Relaxed structures from a DFT study of the bcc Mo(110) / 4 atomic planes of Mo2N (fcc metal with ordered N in half of its octahedral holes)(001) / bcc Mo(110) junction

They can include metastable forms and reference structures, such as a clean host or a free molecule. Learned potentials proposed many of the starting structures, and made any amorphous part.

The stack (Mo103N12), relaxed in r2SCAN under constraints:
115
Lattice="4.3888 0 0 0 12.6567 0 0 0 42" pbc="T T F"
Mo 2.194 0 6.5
Mo 0 1.582 6.5
Mo 2.194 3.164 6.5
Mo 0 4.746 6.5
Mo 2.194 6.328 6.5
Mo 0 7.91 6.5
Mo 2.194 9.492 6.5
Mo 0 11.075 6.5
Mo 0 0 8.742
Mo 2.194 1.582 8.742
Mo 0 3.164 8.742
Mo 2.194 4.746 8.742
Mo 0 6.328 8.742
Mo 2.194 7.91 8.742
Mo 0 9.492 8.742
Mo 2.194 11.075 8.742
Mo 4.387 4.726 10.936
Mo 2.193 6.328 10.943
Mo 4.388 7.931 10.935
Mo 2.195 -0.001 11.017
Mo 0.001 1.569 11.03
Mo 2.194 3.152 10.99
Mo 2.196 9.504 10.992
Mo 0.001 11.087 11.032
Mo 4.385 6.332 13.082
Mo 0.002 3.17 13.202
Mo 2.188 4.741 13.168
Mo 2.191 7.916 13.169
Mo 0.005 9.486 13.207
Mo 0.003 -0.001 13.307
Mo 2.196 1.586 13.33
Mo 2.197 11.071 13.333
Mo 4.38 4.977 15.248
Mo 4.387 7.686 15.256
Mo 2.196 3.424 15.435
Mo 2.206 9.227 15.445
Mo 4.388 1.741 15.576
Mo 0.006 10.912 15.587
Mo 2.205 12.65 15.586
N 4.383 6.332 17.035
Mo 2.199 6.358 17.324
Mo 0.033 0 17.593
Mo 0.084 4.093 17.557
Mo 0.097 8.569 17.578
Mo 2.197 2.061 17.711
N 4.382 2.08 17.721
N 0.017 10.582 17.749
Mo 2.211 10.601 17.707
Mo 2.212 4.326 19.31
Mo 4.309 6.339 19.273
Mo 2.253 8.348 19.324
Mo 2.205 12.642 19.471
N 0.014 4.28 19.626
N 0.042 8.397 19.654
N 0.025 12.65 19.683
Mo 4.333 2.121 19.801
Mo 4.369 10.54 19.846
Mo 2.183 2.164 21.406
N 2.132 4.276 21.392
N 2.236 8.398 21.417
N 2.173 0.009 21.533
Mo 2.32 6.33 21.634
Mo 2.271 10.517 21.607
Mo 4.318 4.249 21.706
Mo 0.103 8.418 21.749
Mo 4.303 0.009 21.753
N 1.91 2.145 23.49
Mo 4.176 2.152 23.479
Mo 2.018 4.208 23.515
Mo 0.11 6.373 23.503
Mo 0.116 10.487 23.474
Mo 1.943 0.084 23.603
Mo 2.403 8.452 23.56
N 2.323 6.325 23.834
N 2.317 10.594 23.781
Mo 1.642 2.122 25.667
Mo 3.789 0.511 25.784
Mo 3.777 3.736 25.775
Mo 1.438 5.337 25.845
Mo 3.495 6.912 25.845
Mo 3.504 9.987 25.832
Mo 1.206 8.453 25.909
Mo 1.451 11.558 25.854
Mo 1.507 0.549 28.031
Mo 3.72 2.121 27.953
Mo 1.504 3.697 28.021
Mo 3.638 5.272 28.05
Mo 1.367 6.864 28.084
Mo 3.522 8.45 28.103
Mo 1.369 10.035 28.082
Mo 3.642 11.63 28.05
Mo 3.655 0.547 30.281
Mo 1.465 2.123 30.26
Mo 3.652 3.696 30.281
Mo 1.437 5.278 30.292
Mo 3.603 6.859 30.303
Mo 1.398 8.451 30.306
Mo 3.604 10.04 30.304
Mo 1.438 11.621 30.292
Mo 1.435 0.539 32.532
Mo 3.629 2.121 32.532
Mo 1.435 3.703 32.532
Mo 3.629 5.285 32.532
Mo 1.435 6.867 32.532
Mo 3.629 8.449 32.532
Mo 1.435 10.032 32.532
Mo 3.629 11.614 32.532
Mo 3.629 0.539 34.775
Mo 1.435 2.121 34.775
Mo 3.629 3.703 34.775
Mo 1.435 5.285 34.775
Mo 3.629 6.867 34.775
Mo 1.435 8.449 34.775
Mo 3.629 10.032 34.775
Mo 1.435 11.614 34.775

One of the parted halves (Mo64N12), relaxed in r2SCAN with the first 16 atoms held:
76
Lattice="4.3888 0 0 0 12.6567 0 0 0 42" pbc="T T F"
Mo 2.194 0 6.5
Mo 0 1.582 6.5
Mo 2.194 3.164 6.5
Mo 0 4.746 6.5
Mo 2.194 6.328 6.5
Mo 0 7.91 6.5
Mo 2.194 9.492 6.5
Mo 0 11.075 6.5
Mo 0 0 8.742
Mo 2.194 1.582 8.742
Mo 0 3.164 8.742
Mo 2.194 4.746 8.742
Mo 0 6.328 8.742
Mo 2.194 7.91 8.742
Mo 0 9.492 8.742
Mo 2.194 11.075 8.742
Mo 2.195 6.323 10.928
Mo 0 7.92 10.933
Mo 0 1.567 11.03
Mo 2.194 3.136 11.006
Mo 4.388 4.717 10.954
Mo 2.194 9.519 10.975
Mo 0 11.094 11.021
Mo 2.194 0.006 11.053
Mo 2.194 4.704 13.142
Mo 0 6.325 13.073
Mo 2.193 7.928 13.092
Mo 4.387 9.51 13.211
Mo 2.194 1.573 13.338
Mo 4.388 3.152 13.292
Mo 2.193 11.084 13.323
Mo 0 0.001 13.391
Mo 2.192 6.356 15.158
Mo 4.386 7.779 15.343
Mo 4.388 4.864 15.375
Mo 2.192 9.3 15.405
Mo 4.388 1.649 15.635
Mo 2.192 3.343 15.619
Mo 4.388 10.904 15.609
Mo 2.193 0.009 15.685
Mo 2.201 6.087 17.61
Mo 2.157 10.404 17.671
N 4.388 10.63 17.676
Mo 4.366 0.104 17.839
Mo 2.206 1.934 17.783
Mo 4.379 4.001 17.847
Mo 4.359 8.536 17.757
N 2.189 4.07 17.86
N 2.212 12.509 17.85
Mo 0.014 6.32 19.427
Mo 2.204 8.341 19.577
Mo 0.027 2.03 19.658
N 2.186 6.28 19.746
N 2.382 10.447 19.805
Mo 0.191 10.457 19.776
N 2.172 2.036 19.886
Mo 2.139 4.156 19.937
Mo 2.157 12.559 19.971
N 4.348 6.287 21.589
N 4.303 2.011 21.749
Mo 4.323 4.19 21.774
N 4.168 10.412 21.809
Mo 2.159 6.211 21.902
Mo 4.221 8.335 21.878
Mo 2.074 10.473 21.868
Mo 4.252 12.569 21.856
Mo 2.176 2.028 21.99
Mo 2.144 4.183 23.527
Mo 2.289 8.343 23.53
Mo 4.328 6.143 23.619
Mo 0.014 2.063 23.721
Mo 0.164 10.637 23.732
Mo 2.156 12.492 23.677
N 4.366 4.111 23.978
N 4.347 0.071 24.061
N 2.243 10.344 24.05

One of the parted halves (Mo64N12, net moment 0.8 μB), relaxed in r2SCAN with the first 16 atoms held:
76
Lattice="4.3888 0 0 0 12.6567 0 0 0 42" pbc="T T F"
Mo 2.194 0 6.5
Mo 0 1.582 6.5
Mo 2.194 3.164 6.5
Mo 0 4.746 6.5
Mo 2.194 6.328 6.5
Mo 0 7.91 6.5
Mo 2.194 9.492 6.5
Mo 0 11.075 6.5
Mo 0 0 8.742
Mo 2.194 1.582 8.742
Mo 0 3.164 8.742
Mo 2.194 4.746 8.742
Mo 0 6.328 8.742
Mo 2.194 7.91 8.742
Mo 0 9.492 8.742
Mo 2.194 11.075 8.742
Mo 2.195 6.325 10.928
Mo 0 7.922 10.933
Mo 0 1.568 11.029
Mo 2.194 3.138 11.006
Mo 4.388 4.719 10.954
Mo 2.194 9.521 10.975
Mo 0 11.095 11.022
Mo 2.194 0.007 11.053
Mo 2.195 4.708 13.141
Mo 0 6.33 13.072
Mo 2.193 7.933 13.093
Mo 4.387 9.513 13.214
Mo 2.195 1.578 13.336
Mo 4.388 3.156 13.289
Mo 2.194 11.087 13.324
Mo 0.001 0.005 13.39
Mo 2.192 6.36 15.156
Mo 4.386 7.783 15.347
Mo 4.388 4.869 15.373
Mo 2.192 9.304 15.409
Mo 0 1.656 15.632
Mo 2.192 3.348 15.615
Mo 0 10.909 15.61
Mo 2.194 0.016 15.685
Mo 2.204 6.101 17.61
Mo 2.157 10.417 17.672
N 4.388 10.642 17.678
Mo 4.368 0.117 17.836
Mo 2.209 1.947 17.782
Mo 4.381 4.016 17.845
Mo 4.36 8.549 17.76
N 2.21 12.522 17.843
N 2.189 4.084 17.859
Mo 0.016 6.334 19.428
Mo 2.207 8.359 19.582
Mo 0.029 2.045 19.656
N 2.187 6.297 19.747
Mo 0.189 10.476 19.781
N 2.382 10.465 19.804
N 2.175 2.053 19.884
Mo 2.142 4.171 19.936
Mo 2.162 12.575 19.971
N 4.348 6.301 21.59
N 4.307 2.025 21.745
Mo 4.324 4.203 21.772
N 4.16 10.426 21.811
Mo 4.258 12.584 21.841
Mo 2.16 6.224 21.901
Mo 4.216 8.349 21.883
Mo 2.071 10.487 21.871
Mo 2.179 2.041 21.986
Mo 2.145 4.197 23.53
Mo 2.283 8.359 23.534
Mo 4.334 6.155 23.62
Mo 0.022 2.077 23.717
Mo 0.156 10.656 23.733
Mo 2.168 12.517 23.718
N 4.368 4.124 23.978
N 2.235 10.355 24.047
N 4.347 0.084 24.056

One of the parted halves (Mo40), relaxed in r2SCAN with the first 16 atoms held:
40
Lattice="4.3888 0 0 0 12.6567 0 0 0 42" pbc="T T F"
Mo 4.324 0.502 32.784
Mo 2.13 2.084 32.784
Mo 4.324 3.666 32.784
Mo 2.13 5.248 32.784
Mo 4.324 6.83 32.784
Mo 2.13 8.412 32.784
Mo 4.324 9.994 32.784
Mo 2.13 11.576 32.784
Mo 2.13 0.502 35.026
Mo 4.324 2.084 35.026
Mo 2.13 3.666 35.026
Mo 4.324 5.248 35.026
Mo 2.13 6.83 35.026
Mo 4.324 8.412 35.026
Mo 2.13 9.994 35.026
Mo 4.324 11.576 35.026
Mo 2.13 0.503 26.152
Mo 4.324 2.084 26.152
Mo 2.13 3.667 26.152
Mo 4.325 5.248 26.152
Mo 2.131 6.831 26.151
Mo 4.325 8.412 26.151
Mo 2.13 9.996 26.152
Mo 4.324 11.576 26.152
Mo 4.325 0.502 28.291
Mo 2.13 2.084 28.291
Mo 4.324 3.666 28.29
Mo 2.13 5.249 28.29
Mo 4.325 6.831 28.29
Mo 2.13 8.413 28.29
Mo 4.324 9.995 28.29
Mo 2.13 11.577 28.29
Mo 2.13 0.503 30.542
Mo 4.324 2.083 30.542
Mo 2.13 3.667 30.542
Mo 4.324 5.248 30.542
Mo 2.13 6.831 30.542
Mo 4.324 8.412 30.542
Mo 2.13 9.995 30.542
Mo 4.324 11.576 30.541
